Relaxed surfaces of Lu2NiSn6 (Cmmm)

Miller indices refer to the conventional cell with roughly a = 4.3 Å, b = 22.6 Å, c = 4.3 Å. A slab's termination, or an adsorbate's site, needn't be the most stable one. Unless it was free, the lattice is the bulk crystal's, which may come from another functional.

A (151) slab (10 Lu, 5 Ni and 30 Sn atoms), relaxed in r2SCAN:
45
Lattice="6.1191 0 0 1.4362 13.5799 0 0 0 26.1178" pbc="T T F"
Sn 1.299 10.689 7.612
Sn 4.382 10.659 7.557
Sn 2.992 2.992 7.774
Lu 4.332 0.031 7.924
Sn 1.299 0.636 7.935
Ni 5.917 8.589 8.198
Sn 1.401 6.544 8.295
Sn 4.371 6.509 8.255
Lu 5.989 3.571 8.361
Sn 1.362 9.044 10.179
Sn 4.377 9.079 10.172
Lu 2.864 11.955 10.264
Sn 5.986 1.327 10.472
Ni 2.894 6.901 10.586
Sn 5.918 12.351 10.623
Lu 2.903 1.865 10.795
Sn 1.382 4.761 10.833
Sn 4.424 4.779 10.846
Sn 1.388 7.326 12.745
Sn 4.45 7.297 12.701
Lu 5.97 10.168 12.798
Sn 4.413 13.232 13.021
Ni 6.007 5.169 13.059
Sn 2.918 10.686 13.097
Lu 6.043 0.17 13.32
Sn 1.445 3.041 13.417
Sn 4.506 3.013 13.373
Sn 1.471 5.559 15.271
Sn 4.512 5.577 15.284
Lu 2.992 8.473 15.323
Ni 3.001 3.438 15.532
Sn 1.412 11.567 15.495
Sn 6.027 9.011 15.645
Sn 1.518 1.259 15.946
Sn 4.533 1.294 15.939
Lu 4.467 11.963 15.853
Sn 4.493 3.795 17.823
Lu 6.025 6.768 17.756
Ni 6.096 1.749 17.92
Sn 1.524 3.829 17.863
Sn 4.596 9.703 18.182
Lu 1.562 10.307 18.193
Sn 2.902 7.346 18.344
Sn 6.031 13.229 18.506
Sn 2.949 13.259 18.561
